Relaxed structures from a DFT study of interstitial B in YAl3N4 (Cm)

They can include metastable forms and reference structures, such as a clean host or a free molecule. Learned potentials proposed many of the starting structures, and made any amorphous part.

A periodic cell (Al54BN72Y18, atomic moments summing to 0.5 μB), relaxed in r2SCAN:
145
Lattice="-6.4205 -3.2708 -10.0826 -5.9223 -11.4476 0.0128 -11.8446 6.5415 0.0256" pbc="T T T"
Y -6.534 -3.326 -10.065
Y -18.369 0.056 -10.049
B -9.231 -4.912 -9.096
N -12.172 -13.11 -8.756
N -12.183 -9.805 -8.752
N -18.091 -4.895 -8.751
N -18.072 -8.186 -8.747
N -12.195 -6.524 -8.713
N -12.183 -3.305 -8.708
N -18.088 -1.599 -8.742
N -12.144 -0.038 -8.742
N -17.967 1.631 -8.67
N -15.421 -9.828 -8.624
N -21.304 -8.169 -8.58
N -9.521 -8.138 -8.578
N -15.424 -6.541 -8.616
N -21.358 -4.897 -8.6
N -15.426 -3.271 -8.612
N -9.508 -1.689 -8.591
N -15.373 -0.015 -8.599
Al -10.485 -9.813 -8.005
Al -16.376 -8.185 -7.999
Al -22.309 -6.553 -7.985
Al -16.391 -4.903 -7.999
Al -16.377 -1.62 -7.992
Al -10.448 -0.016 -7.993
Al -16.293 1.631 -7.978
Al -10.607 -6.653 -7.815
N -9.587 -4.922 -7.781
Al -10.59 -3.173 -7.81
Al -13.667 -9.813 -7.633
Al -19.547 -8.175 -7.63
Al -13.686 -6.531 -7.611
Al -19.572 -4.901 -7.64
Al -13.677 -3.286 -7.608
Al -19.551 -1.627 -7.606
Al -7.715 -1.648 -7.629
Al -13.628 -0.026 -7.63
Al -7.459 -4.915 -7.427
N -13.54 -11.452 -6.664
N -19.434 -6.536 -6.67
N -19.431 -3.272 -6.66
N -13.502 1.626 -6.677
N -13.574 -8.189 -6.633
N -7.519 -6.596 -6.584
N -13.553 -4.908 -6.601
N -7.523 -3.23 -6.6
N -13.528 -1.636 -6.62
N -11.067 -9.804 -6.137
N -16.959 -8.181 -6.138
N -16.955 -4.908 -6.139
N -16.912 -1.654 -6.121
N -5.089 -1.613 -6.15
N -11.011 -0.011 -6.118
N -16.957 1.626 -6.095
N -11.136 -6.598 -6
N -11.102 -3.229 -5.988
Al -11.927 -11.444 -5.639
Al -17.838 -6.541 -5.639
Al -17.828 -3.268 -5.627
Al -5.948 -3.244 -5.587
Al -11.9 1.622 -5.638
Al -11.99 -8.213 -5.547
Al -11.967 -4.906 -5.53
Al -11.944 -1.604 -5.538
Al -17.792 -0.044 -5.541
Y -9.114 -9.753 -5.11
Y -20.924 -6.531 -5.06
Y -9.121 -6.512 -5.077
Y -9.087 -3.278 -5.05
Y -15.004 1.583 -5.077
Y -15.064 -8.174 -5.014
Y -15.063 -4.918 -5.003
Y -15.015 -1.67 -5.003
Y -9.078 -0.004 -5.021
N -8.977 -11.39 -3.796
N -14.897 3.234 -3.777
N -8.992 -8.144 -3.712
N -8.987 -4.912 -3.694
N -8.963 -1.654 -3.68
N -14.907 -0.015 -3.672
N -9 1.642 -3.68
N -6.298 -6.552 -3.567
N -18.159 -6.541 -3.617
N -14.93 -6.548 -3.646
N -14.911 -3.297 -3.643
N -6.328 -3.295 -3.614
N -18.131 -3.241 -3.609
N -6.356 0.024 -3.642
N -12.214 1.604 -3.613
N -12.27 -8.186 -3.54
N -12.252 -4.911 -3.517
N -12.249 -1.63 -3.527
Al -13.167 3.22 -3.055
Al -7.284 -8.169 -2.974
Al -7.279 -4.921 -2.959
Al -19.092 -4.848 -3.05
Al -13.226 -6.545 -2.907
Al -13.211 -3.28 -2.906
Al -7.247 -1.641 -2.949
Al -13.204 -0.004 -2.932
Al -7.299 1.643 -2.941
Al -4.568 -3.31 -2.72
Al -4.584 0.045 -2.74
Al -10.479 -8.163 -2.603
Al -10.462 -4.907 -2.571
Al -10.454 -1.644 -2.581
Al -16.391 -0.009 -2.57
Al -10.469 1.626 -2.567
Al -16.413 -6.545 -2.542
Al -16.397 -3.276 -2.545
N -4.476 -1.627 -1.887
N -10.377 -9.822 -1.644
N -10.353 -6.545 -1.591
N -4.444 -4.892 -1.641
N -10.312 -3.268 -1.591
N -16.269 -1.632 -1.572
N -10.315 -0.018 -1.593
N -10.396 3.26 -1.556
N -16.324 -4.909 -1.534
N -1.915 0.056 -1.293
N -13.763 3.219 -1.26
N -7.855 -8.189 -1.105
N -13.796 -6.545 -1.05
N -7.836 -4.917 -1.091
N -7.749 -1.637 -1.06
Al -2.785 -1.63 -1.071
N -13.77 0.011 -1.064
N -7.845 1.636 -1.075
N -13.778 -3.274 -1.048
Al -8.745 -9.832 -0.665
Al -8.734 -6.55 -0.577
Al -8.694 -3.26 -0.567
Al -8.697 -0.018 -0.561
Al -14.663 1.654 -0.633
Al -14.682 -4.906 -0.528
Al -14.655 -1.631 -0.546
Al -8.757 3.261 -0.548
Y -5.931 -8.19 -0.002
Y -11.852 -6.565 0.019
Y -5.915 -4.891 -0.002
Y -11.826 -3.273 0.003
Y -5.739 -1.642 -0.036
Y -11.823 0.025 0.003
Y -5.91 1.602 0

A periodic cell (Al54BN72Y18, charge +2, atomic moments summing to 0.7 μB), relaxed in r2SCAN:
145
Lattice="-6.4205 -3.2708 -10.0826 -5.9223 -11.4476 0.0128 -11.8446 6.5415 0.0256" pbc="T T T"
Y -12.269 -14.537 -9.981
Y -12.273 -8.363 -9.989
N -18.116 -8.166 -8.735
N -12.196 -6.661 -8.734
N -18.078 -4.894 -8.738
N -12.195 -3.323 -8.746
N -18.106 -1.58 -8.736
N -12.19 -0.014 -8.732
N -18.121 1.751 -8.716
N -15.458 -9.803 -8.599
N -9.546 -8.215 -8.612
N -21.392 -8.141 -8.589
N -15.433 -6.54 -8.604
N -21.289 -4.907 -8.564
N -9.528 -4.935 -8.598
N -15.435 -3.251 -8.612
N -9.535 -1.659 -8.608
N -15.451 0.029 -8.611
N -12.184 -12.755 -8.534
N -12.189 -10.146 -8.54
Al -16.436 -8.138 -7.973
Al -10.495 -6.575 -7.978
Al -16.387 -4.889 -7.99
Al -10.52 -3.325 -7.979
Al -16.404 -1.614 -7.986
Al -10.517 -0.007 -7.982
Al -16.412 1.659 -7.967
B -12.414 -11.45 -7.891
Al -10.345 -9.855 -7.909
Al -22.183 -6.501 -7.871
Al -13.826 -9.688 -7.614
Al -19.571 -8.171 -7.603
Al -13.679 -6.538 -7.624
Al -19.525 -4.903 -7.604
Al -7.757 -4.917 -7.633
Al -13.673 -3.271 -7.631
Al -7.902 -1.767 -7.623
Al -19.568 -1.625 -7.612
Al -13.678 0.003 -7.628
N -13.407 -11.451 -6.764
N -7.619 -6.537 -6.654
N -13.544 -4.912 -6.651
N -13.54 -8.176 -6.613
N -19.462 -6.538 -6.621
N -19.45 -3.259 -6.641
N -7.615 -3.279 -6.619
N -13.523 -1.632 -6.644
N -13.522 1.636 -6.645
N -10.988 -9.817 -6.059
N -16.959 -8.17 -6.109
N -11.063 -6.55 -6.121
N -16.969 -4.899 -6.119
N -11.04 -3.286 -6.117
N -16.953 -1.622 -6.114
N -5.049 -1.639 -6.058
N -10.985 -0.002 -6.103
N -16.968 1.643 -6.103
Al -11.912 -8.182 -5.566
Al -17.841 -6.535 -5.594
Al -11.945 -4.912 -5.607
Al -17.833 -3.256 -5.613
Al -5.981 -3.272 -5.574
Al -11.915 -1.638 -5.601
Al -17.849 0.005 -5.599
Al -11.913 1.633 -5.598
Al -11.788 -11.454 -5.459
Y -9.13 -6.515 -5.053
Y -9.006 0.001 -5.085
Y -9.039 -9.825 -5.001
Y -15.052 -8.158 -4.989
Y -15.039 -4.913 -5.037
Y -9.129 -3.289 -4.996
Y -15.024 -1.627 -5.026
Y -15.024 1.646 -5.031
Y -14.949 4.887 -4.939
N -9.017 -8.152 -3.72
N -14.912 -6.521 -3.656
N -8.957 -4.915 -3.651
N -14.9 -3.281 -3.688
N -8.972 -1.601 -3.714
N -14.888 0.015 -3.682
N -8.976 1.602 -3.715
N -8.963 -11.446 -3.624
N -12.248 -8.172 -3.556
N -18.167 -6.545 -3.553
N -6.302 -6.542 -3.574
N -12.23 -4.904 -3.574
N -18.171 -3.257 -3.558
N -6.304 -3.266 -3.561
N -12.225 -1.641 -3.571
N -6.313 -0.001 -3.57
N -12.218 1.629 -3.571
N -14.893 3.232 -3.626
Al -7.313 -8.155 -3.02
Al -13.201 -6.525 -2.929
Al -19.088 -4.91 -2.876
Al -7.247 -4.906 -2.921
Al -13.195 -3.271 -2.947
Al -7.278 -1.643 -2.935
Al -13.182 -0.001 -2.94
Al -7.281 1.65 -2.937
Al -13.178 3.244 -2.908
Al -10.469 -8.17 -2.573
Al -16.402 -6.539 -2.558
Al -10.474 -4.898 -2.585
Al -16.378 -3.28 -2.591
Al -4.538 -3.274 -2.559
Al -10.456 -1.622 -2.586
Al -16.365 0.017 -2.582
Al -4.538 -0.009 -2.562
Al -10.46 1.618 -2.589
N -10.36 -9.819 -1.59
N -10.362 -6.522 -1.593
N -16.303 -4.904 -1.552
N -4.441 -4.909 -1.561
N -10.309 -3.266 -1.608
N -16.202 -1.635 -1.624
N -4.401 -1.632 -1.583
N -10.33 -0.003 -1.596
N -10.341 3.26 -1.614
N -7.954 -8.172 -1.155
N -13.778 -6.531 -1.065
N -13.756 -3.276 -1.075
N -7.828 -1.631 -1.083
N -13.75 0.002 -1.07
N -7.846 1.644 -1.088
N -7.771 -4.905 -1.036
N -1.852 -0.003 -1.03
N -13.75 3.26 -1.038
Al -8.746 -9.836 -0.598
Al -8.749 -6.511 -0.605
Al -14.648 -4.898 -0.566
Al -8.702 -3.273 -0.562
Al -14.618 -1.634 -0.561
Al -2.782 -1.639 -0.553
Al -8.72 0 -0.568
Al -14.632 1.63 -0.552
Al -8.735 3.275 -0.575
Y -6.007 -8.181 -0.294
Y -11.855 -6.548 0.019
Y -11.817 -3.252 -0.004
Y -5.906 -1.718 0.012
Y -11.82 0.032 0.018
Y -5.93 1.606 0.012
Y -11.81 3.352 0.021

A periodic cell (Al27BN36Y9, charge +1), relaxed in r2SCAN:
73
Lattice="0 -9.8123 0 9.1326 0 5.0285 -8.6343 -4.9061 5.0669" pbc="T T T"
Y 0.062 -6.403 0.069
Y 0.063 -0.11 0.072
N 0.093 -8.161 1.288
N 0.13 -4.583 1.458
N 0.127 -1.935 1.456
Al 1.797 -8.163 2.066
Al 1.922 -4.805 2.157
B 0.037 -3.257 2.193
Al 1.922 -1.709 2.156
Al -1.502 -11.345 2.391
Al -1.368 -8.167 2.422
Al -1.502 -4.983 2.389
N -1.102 -3.258 3.256
N -1.225 -9.811 3.398
N 4.715 -8.166 3.411
N -1.219 -6.519 3.395
N 4.695 -4.931 3.37
N 4.69 -1.589 3.368
N 1.239 -8.165 3.923
N -4.591 -13.068 4.001
N 1.354 -11.379 4.021
N -4.665 -9.807 3.953
N -4.667 -6.526 3.958
N 1.357 -4.945 4.021
Al 6.35 -8.166 4.439
Al 6.305 -4.94 4.374
Al 6.299 -1.579 4.374
Al -5.536 -11.444 4.476
Al 0.4 -9.8 4.467
Al -5.542 -8.169 4.496
Al 0.406 -6.528 4.467
Al -5.531 -4.885 4.478
Al 0.54 -3.259 4.473
Y -2.742 -9.82 5.015
Y 3.178 -8.163 4.992
Y -2.742 -6.52 5.017
Y -2.563 -3.26 4.994
Y 3.281 -4.899 5.067
Y 3.283 -1.627 5.065
N -2.585 -8.169 6.298
N -2.576 -11.468 6.368
N 3.326 -9.773 6.372
N 3.329 -6.56 6.373
N -2.574 -4.868 6.369
N 3.321 -3.262 6.425
N -5.891 -11.417 6.506
N 0.073 -9.793 6.492
N -5.726 -8.164 6.52
N 6.008 -8.164 6.494
N 0.075 -6.539 6.493
N -5.892 -4.911 6.507
N 5.963 -4.91 6.466
N 0.085 -3.26 6.468
N 5.965 -1.609 6.466
Al -0.908 -8.164 7.034
Al -0.862 -11.442 7.132
Al 5.007 -9.759 7.122
Al 5.007 -6.573 7.128
Al -0.861 -4.893 7.136
Al 5.013 -3.259 7.148
Al -4.078 -11.465 7.462
Al 1.855 -9.801 7.477
Al -3.988 -8.166 7.497
Al 1.855 -6.527 7.476
Al -4.078 -4.866 7.461
Al 1.822 -3.262 7.506
N 1.958 -11.437 8.489
N 1.998 -8.165 8.463
N 1.964 -4.897 8.495
N -1.604 -8.163 8.873
N -1.369 -11.448 9.006
N -1.373 -4.884 9.012
Y 0.309 -8.17 9.799

A periodic cell (Al27BN36Y9, charge -1), relaxed in r2SCAN:
73
Lattice="0 -9.8123 0 9.1326 0 5.0285 -8.6343 -4.9061 5.0669" pbc="T T T"
Y 0.175 -0.048 0.096
N -0.033 -1.773 1.334
N 0.082 -8.155 1.393
N 0.1 -4.934 1.382
B 2.704 -9.83 1.54
Al 1.808 -4.916 2.118
Al 1.656 -1.82 2.075
Al 1.715 -8.039 2.271
Al -1.388 -8.158 2.511
Al -1.386 -4.896 2.5
Al -1.438 -1.667 2.489
N -1.25 -9.823 3.441
N 4.723 -4.881 3.426
N 4.831 -1.576 3.412
N 4.87 -8.118 3.493
N -1.326 -6.522 3.523
N -1.324 -3.276 3.516
N -4.672 -6.601 3.815
N -4.673 -3.179 3.763
N -4.635 -9.795 3.939
N 1.204 -4.889 3.987
N 1.199 -1.655 3.955
N 1.136 -8.094 4.085
Al -5.414 -4.902 4.215
Al -5.515 -11.422 4.416
Al -5.532 -8.177 4.442
Al 0.344 -9.801 4.482
Al 6.43 -8.139 4.541
Al 6.328 -4.892 4.458
Al 0.312 -3.262 4.533
Al 6.406 -1.606 4.503
Al 0.291 -6.492 4.579
Y 3.196 -8.195 4.92
Y 3.204 -1.588 4.897
Y 3.171 -4.902 4.998
Y -2.885 -13.149 5.138
Y -8.592 -11.462 5.075
Y -2.722 -9.795 5.055
Y -2.871 -6.426 5.135
N -4.699 -4.656 6.001
N 3.335 -9.802 6.321
N 3.376 -6.574 6.287
N 3.362 -3.21 6.25
N -2.559 -11.443 6.394
N -2.567 -8.134 6.371
N -2.178 -4.885 6.445
N 0.207 -13.007 6.546
N 0.079 -9.795 6.511
N 6.045 -8.175 6.501
N 6.013 -4.891 6.466
N 6.006 -1.598 6.469
N -5.846 -11.416 6.577
N -5.841 -8.234 6.556
N 0.197 -6.552 6.579
Al 5.073 -6.572 7.049
Al 5.061 -3.212 7.017
Al -0.847 -11.438 7.143
Al 5.038 -9.796 7.093
Al -0.859 -8.135 7.125
Al -0.586 -4.873 7.223
Al 1.862 -9.793 7.449
Al 1.948 -3.194 7.448
Al -4.025 -11.437 7.522
Al -4.016 -8.15 7.52
Al 1.941 -6.571 7.463
Al -3.579 -4.811 7.607
N 2.015 -4.872 8.383
N 2.007 -11.398 8.465
N 2.002 -8.186 8.466
N -1.371 -11.399 9.026
N -1.434 -8.167 8.993
N -1.295 -14.685 9.094
Y 0.474 -8.263 10.045

A periodic cell (Al27BN36Y9, charge -1), relaxed in r2SCAN:
73
Lattice="0 -9.8123 0 9.1326 0 5.0285 -8.6343 -4.9061 5.0669" pbc="T T T"
N 0.129 -1.625 1.32
N 0.26 -8.128 1.38
N 0.255 -4.936 1.38
Al 1.925 -8.153 2.149
Al 1.92 -4.913 2.147
Al 1.829 -1.624 2.084
Al -1.187 -8.18 2.498
Al -1.194 -4.882 2.494
Al -1.296 -1.623 2.501
N 4.649 -8.198 3.302
N 4.657 -4.864 3.306
N 4.622 -1.626 3.388
N -1.141 -9.804 3.474
N -1.176 -6.53 3.46
N -1.143 -3.256 3.471
N -4.659 -9.751 3.962
N 1.36 -8.132 4.026
N 1.363 -4.929 4.025
N -4.664 -3.313 3.962
N 1.317 -1.626 3.97
N -5.199 -6.531 4.23
Al 6.269 -8.107 4.317
Al 6.279 -4.954 4.316
Al 6.25 -1.626 4.313
Al -5.509 -11.438 4.423
Al 0.463 -9.788 4.502
Al 0.41 -6.53 4.531
Al 0.461 -3.275 4.5
Al -5.771 -8.27 4.642
Al -5.776 -4.796 4.642
Y -3.004 -6.534 4.735
Y -2.705 -9.804 5.027
Y -2.707 -3.259 5.023
Y -8.524 -11.437 5.052
Y 3.228 -11.435 5.075
Y 8.824 -9.736 5.128
Y 3.346 -8.001 5.127
Y 3.347 -5.064 5.125
Y 8.839 -3.329 5.125
N -2.644 -8.07 6.226
N -2.643 -4.998 6.222
N -2.543 -11.44 6.378
N 3.39 -9.715 6.379
N 6.377 -8.384 6.356
Al 5.686 -6.535 6.428
N 6.365 -4.683 6.357
N 3.386 -3.347 6.373
N -5.79 -11.437 6.47
N 0.088 -9.781 6.462
N 0.052 -6.53 6.527
N 0.089 -3.283 6.462
N 6.041 -1.628 6.51
N -5.858 -14.693 6.589
N -5.86 -8.185 6.589
N 3.157 -6.531 6.829
Al -0.95 -8.126 7.043
Al -0.952 -4.936 7.043
Al -0.818 -11.439 7.078
Al 5.128 -9.779 7.094
Al 5.12 -3.285 7.096
Al -4.064 -11.437 7.447
Al -4.077 -8.139 7.44
Al -4.075 -4.923 7.438
Al 1.839 -9.77 7.477
Al 1.838 -3.293 7.476
Al 1.584 -6.528 7.724
B 4.174 -6.539 7.832
N 2.035 -11.437 8.385
N 1.755 -8.268 8.622
N 1.748 -4.792 8.627
N -1.551 -8.154 8.845
N -1.565 -4.901 8.84
N -1.307 -11.436 8.925

A periodic cell (Al27BN36Y9, charge -1), relaxed in r2SCAN:
73
Lattice="0 -9.8123 0 9.1326 0 5.0285 -8.6343 -4.9061 5.0669" pbc="T T T"
N -0.09 -1.861 1.266
N 0.135 -8.271 1.375
N 0.108 -5.01 1.37
Al 1.603 -1.906 2.045
Al 1.818 -4.944 2.102
Al 1.773 -8.02 2.209
N 3.034 -9.409 2.425
Al -1.406 -4.934 2.446
Al -1.346 -8.205 2.487
Al -1.45 -1.691 2.452
Al 4.889 -9.693 2.723
N -1.265 -9.865 3.429
N 4.717 -4.875 3.427
N -1.309 -6.547 3.464
N -1.319 -3.327 3.47
N 4.859 -1.636 3.452
N 4.972 -8.01 3.571
N -4.641 -3.197 3.815
N -4.683 -9.773 3.895
N -4.678 -6.509 3.874
N 1.145 -1.699 3.911
N 1.111 -8.102 4.019
N 1.235 -4.909 3.975
Al -5.597 -4.816 4.162
Al -5.536 -11.42 4.388
Al 0.334 -9.82 4.444
Al -5.564 -8.136 4.432
Al 6.327 -4.897 4.444
Al 0.294 -6.506 4.519
Al 0.305 -3.294 4.485
Al 6.417 -1.632 4.508
Al 6.482 -8.111 4.581
Y 3.183 -8.203 4.816
Y 3.164 -1.564 4.827
Y -2.772 -9.782 5.008
Y 3.197 -4.901 5.026
Y -2.809 -13.066 5.078
Y -8.54 -11.543 5.064
Y -2.806 -6.457 5.074
Y -8.404 -5.031 5.084
N 3.33 -3.169 6.246
N 3.334 -9.779 6.257
N -2.601 -8.145 6.342
N 3.352 -6.615 6.275
B -6.042 -5.128 6.3
N -2.568 -11.396 6.378
N 5.98 -4.888 6.443
N -2.509 -4.848 6.449
N 0.068 -13.028 6.479
N -5.834 -11.425 6.537
N 0.08 -9.785 6.477
N -5.851 -8.281 6.538
N 6.072 -8.169 6.532
N 0.051 -6.529 6.498
N 5.99 -1.602 6.471
Al 5.028 -3.202 7.014
Al -0.861 -11.403 7.128
Al 5.023 -9.783 7.051
Al -0.897 -8.153 7.092
Al 5.042 -6.569 7.053
Al -0.792 -4.867 7.178
Al 1.835 -3.194 7.347
Al 1.875 -9.775 7.402
Al 1.845 -6.563 7.361
Al -3.999 -11.414 7.536
Al -4.024 -8.157 7.517
N 1.92 -4.873 8.194
N 1.993 -11.403 8.401
N 1.981 -8.144 8.418
N -1.307 -11.365 9.027
N -1.433 -8.186 8.96
N -1.315 -14.688 9.067
Y 0.461 -8.358 9.998

A periodic cell (Al27BN36Y9, charge -3), relaxed in r2SCAN:
73
Lattice="0 -9.8123 0 9.1326 0 5.0285 -8.6343 -4.9061 5.0669" pbc="T T T"
N -0.056 -8.079 1.392
N 0.076 -4.908 1.395
N -0.053 -1.738 1.392
Al 1.679 -8.088 2.114
Al 1.788 -4.906 2.136
Al 1.682 -1.725 2.112
Al -1.46 -8.149 2.524
Al -1.412 -4.906 2.52
Al -1.459 -1.663 2.522
N -1.295 -9.812 3.474
N 4.885 -8.179 3.478
N -1.368 -6.523 3.537
N 4.707 -4.907 3.459
N -1.368 -3.288 3.535
N 4.884 -1.636 3.476
N -4.716 -6.596 3.801
N -4.708 -3.212 3.804
N -4.671 -9.81 3.94
N 1.139 -11.495 4.002
N 1.136 -8.131 4.003
N 1.178 -4.906 4.003
N 7.366 -0.002 4.062
Al -5.547 -11.458 4.443
Al -5.549 -8.166 4.442
Al -5.527 -4.904 4.36
Al 0.319 -9.813 4.476
Al 6.443 -8.193 4.549
Al 6.32 -4.906 4.481
Al 6.443 -1.622 4.549
Al 0.268 -6.538 4.557
Al 0.269 -3.275 4.555
Y 3.182 -8.224 4.857
Y 3.185 -1.593 4.858
Y 3.142 -4.906 5.028
Y -8.619 -11.434 5.066
Y -2.77 -9.816 5.071
Y -8.62 -8.195 5.065
Y -2.915 -6.416 5.184
Y -8.323 -4.907 5.222
Y -2.908 -3.401 5.188
N -4.539 -4.905 6.078
N 3.371 -6.623 6.24
N 3.369 -3.192 6.246
N 3.306 -9.814 6.296
N -2.581 -11.461 6.4
N -2.582 -8.167 6.397
B -6.02 -4.903 6.388
N 0.206 -12.979 6.538
N 0.06 -9.813 6.516
N 5.992 -8.197 6.516
N 0.209 -6.648 6.538
N -2.033 -4.911 6.458
N 5.993 -4.905 6.477
N 5.992 -1.614 6.516
N -5.851 -11.39 6.593
N -5.849 -8.235 6.591
Al -0.864 -11.461 7.138
Al 4.999 -9.811 7.094
Al -0.864 -8.164 7.136
Al 5.038 -6.584 7.058
Al 5.039 -3.227 7.061
Al -0.453 -4.907 7.284
Al 1.846 -9.813 7.443
Al 1.933 -6.617 7.421
Al 1.93 -3.197 7.422
Al -4.03 -11.462 7.544
Al -4.029 -8.164 7.543
Al -3.501 -4.907 7.588
N 1.877 -4.907 8.209
N 1.994 -11.413 8.458
N 1.993 -8.214 8.457
N -1.399 -11.42 9.026
N -1.4 -8.205 9.025

A periodic cell (Al54BN72Y18, charge -3), relaxed in r2SCAN:
145
Lattice="-6.4205 -3.2708 -10.0826 -5.9223 -11.4476 0.0128 -11.8446 6.5415 0.0256" pbc="T T T"
Y -12.335 -8.181 -10.065
Y -18.408 -9.693 -9.983
Y -18.418 -6.659 -9.979
Y -23.838 -8.181 -9.933
N -20.053 -8.181 -9.098
B -21.539 -8.191 -8.753
N -12.112 -6.534 -8.751
N -12.33 -12.993 -8.696
N -12.102 -9.817 -8.732
N -17.599 -8.176 -8.703
N -18.06 -4.951 -8.727
N -12.182 -3.242 -8.748
N -18.117 -1.679 -8.748
N -12.152 0.055 -8.733
N -18.272 1.528 -8.701
N -15.245 -9.879 -8.576
N -9.481 -8.16 -8.632
N -15.242 -6.488 -8.564
N -9.546 -4.889 -8.608
N -21.317 -4.85 -8.589
N -15.419 -3.29 -8.59
N -9.548 -1.631 -8.603
N -15.435 -0.082 -8.578
Al -10.582 -13.006 -7.983
Al -10.408 -9.806 -7.994
Al -10.433 -6.538 -7.995
Al -16.358 -4.943 -7.985
Al -10.487 -3.254 -7.985
Al -16.413 -1.669 -8.001
Al -10.447 0.038 -7.991
Al -16.532 1.537 -7.981
Al -16.041 -8.182 -7.939
Al -13.558 -9.859 -7.604
Al -19.076 -8.182 -7.566
Al -13.553 -6.5 -7.608
Al -19.547 -4.945 -7.614
Al -7.827 -4.918 -7.61
Al -13.65 -3.252 -7.629
Al -19.58 -1.653 -7.612
Al -7.817 -1.619 -7.603
Al -13.639 0.027 -7.63
N -13.485 -8.175 -6.67
N -13.526 -11.43 -6.555
N -7.694 -6.584 -6.613
N -19.304 -6.548 -6.596
N -13.477 -4.875 -6.635
N -19.451 -3.3 -6.635
N -7.668 -3.268 -6.617
N -13.499 -1.618 -6.65
N -13.392 1.627 -6.602
N -10.995 -9.816 -6.106
N -16.866 -8.193 -6.055
N -11.038 -6.537 -6.13
N -16.908 -4.89 -6.11
N -11.022 -3.258 -6.119
N -17.005 -1.635 -6.132
N -5.174 -1.601 -6.063
N -10.98 -0.013 -6.117
N -17.086 1.578 -6.062
Al -11.883 -8.191 -5.611
Al -6.074 -6.565 -5.592
Al -11.901 -4.888 -5.597
Al -17.839 -3.281 -5.609
Al -6.034 -3.269 -5.618
Al -11.906 -1.619 -5.614
Al -11.847 1.613 -5.554
Al -11.919 -11.44 -5.54
Al -17.754 -6.536 -5.545
Y -15.062 1.698 -5.183
Y -20.919 -6.558 -5.111
Y -15.054 -1.561 -5.103
Y -9.057 -9.83 -5.006
Y -14.94 -8.24 -5.016
Y -9.151 -6.545 -4.985
Y -14.988 -4.892 -5.041
Y -9.128 -3.279 -4.983
Y -9.098 -0.033 -4.983
N -14.868 -6.571 -3.764
N -14.884 -3.188 -3.793
N -14.909 0.09 -3.752
N -8.921 -11.502 -3.695
N -8.983 -8.186 -3.663
N -14.901 3.266 -3.738
N -12.203 -8.209 -3.594
N -18.129 -6.576 -3.575
N -6.338 -6.544 -3.562
N -12.218 -4.896 -3.595
N -8.995 -4.911 -3.633
N -18.175 -3.249 -3.609
N -8.971 -1.662 -3.626
N -12.2 -1.595 -3.6
N -12.191 1.628 -3.55
N -8.949 1.596 -3.641
N -6.315 -3.276 -3.541
N -6.288 -0.005 -3.527
Al -13.169 -6.576 -2.987
Al -13.186 -3.208 -3.009
Al -13.213 0.032 -2.979
Al -13.192 3.265 -2.976
Al -7.27 -8.178 -2.939
Al -19.04 -4.929 -2.889
Al -7.283 -4.908 -2.915
Al -7.26 -1.65 -2.911
Al -7.247 1.613 -2.912
Al -16.375 -3.245 -2.664
Al -16.354 -6.557 -2.632
Al -4.51 -3.265 -2.61
Al -16.38 0.033 -2.613
Al -4.482 -0.024 -2.593
Al -10.448 1.624 -2.56
Al -10.447 -8.186 -2.535
Al -10.477 -4.906 -2.512
Al -10.467 -1.648 -2.527
N -16.288 -4.891 -1.82
N -16.28 -1.611 -1.658
N -10.279 -9.848 -1.588
N -4.429 -4.895 -1.611
N -4.359 -1.64 -1.6
N -10.323 0 -1.559
N -10.332 3.266 -1.625
N -10.388 -6.56 -1.538
N -10.387 -3.268 -1.522
N -13.777 -6.62 -1.233
N -13.779 -3.187 -1.248
N -7.838 -8.176 -1.081
N -7.821 -1.644 -1.05
N -13.781 0.015 -1.117
N -1.785 -0.006 -1.058
N -7.809 1.624 -1.052
N -13.764 3.261 -1.106
N -7.86 -4.913 -1.05
Al -14.617 -4.901 -0.703
Al -14.666 -1.652 -0.631
Al -2.725 -1.607 -0.571
Al -14.65 1.639 -0.575
Al -8.726 3.289 -0.598
Al -8.645 -9.852 -0.546
Al -8.751 -6.559 -0.526
Al -8.747 -3.269 -0.512
Al -8.704 -0.002 -0.535
Y -5.898 -8.169 -0.021
Y -5.866 -1.621 0.001
Y -11.865 -0.063 0.003
Y -5.86 1.691 0.007
Y -11.84 3.241 -0.019

A periodic cell (Al27BN36Y9, charge -3), relaxed in r2SCAN:
73
Lattice="0 -9.8123 0 9.1326 0 5.0285 -8.6343 -4.9061 5.0669" pbc="T T T"
Y 0.075 -3.288 0.042
N 0.16 -4.959 1.399
N 0.068 -1.64 1.367
N -0.086 -8.085 1.516
N 2.817 -3.29 1.58
Al 1.784 -1.578 2.099
Al 1.671 -7.937 2.236
Al 1.773 -4.883 2.314
Al -1.35 -4.946 2.523
Al -1.41 -1.644 2.465
Al -1.485 -8.177 2.613
N 2.821 -6.418 2.568
Al 4.694 -6.537 2.682
N 4.87 -1.595 3.423
N -1.344 -9.874 3.53
N 4.923 -4.833 3.523
N -1.29 -3.257 3.473
N 4.997 -8.175 3.602
N -1.399 -6.511 3.614
N -4.438 -3.439 3.611
N -4.705 -6.689 3.797
N -4.728 -10.013 3.937
N 1.223 -11.431 3.997
N 1.042 -8.166 4.093
N 1.077 -4.845 4.116
Al -5.549 -11.861 4.153
Al -5.518 -4.904 4.216
Al -5.546 -8.294 4.382
Al 0.288 -9.826 4.529
Al 6.477 -4.923 4.513
Al 0.297 -3.224 4.538
Al 6.477 -1.598 4.475
Al 6.534 -8.219 4.611
Al 0.238 -6.527 4.613
Y 3.155 -8.242 4.792
Y 3.171 -5.046 4.852
Y 3.25 -1.663 4.915
Y -8.408 -11.524 5.087
Y -2.844 -9.861 5.114
Y -2.795 -3.327 5.106
Y -8.27 -14.607 5.197
Y -2.965 -6.469 5.179
N -6.286 -13.107 5.486
N 3.363 -6.668 6.228
N 3.387 -3.358 6.173
B -5.713 -14.446 6.342
N 3.344 -9.824 6.268
N -2.55 -8.175 6.383
N 6.11 -5 6.436
N 6.027 -1.664 6.42
N -2.589 -11.484 6.466
N 0.06 -9.847 6.533
N -2.342 -4.888 6.481
N 0.094 -3.246 6.506
N 6.021 -8.256 6.567
N 0.127 -6.598 6.575
Al 5.137 -3.371 6.882
Al 5.049 -6.65 7.031
Al 5.021 -9.876 7.074
Al -0.843 -8.19 7.147
Al -0.848 -11.478 7.188
Al -0.695 -4.925 7.238
Al 1.869 -3.353 7.284
Al 1.866 -9.88 7.389
Al 1.909 -6.645 7.401
Al -3.836 -14.61 7.577
Al -3.952 -8.17 7.589
N 1.997 -11.55 8.248
N 1.984 -4.982 8.242
N 1.982 -8.28 8.437
N -1.316 -8.17 9.029
N -1.247 -11.453 9.078
N -1.174 -4.913 9.123
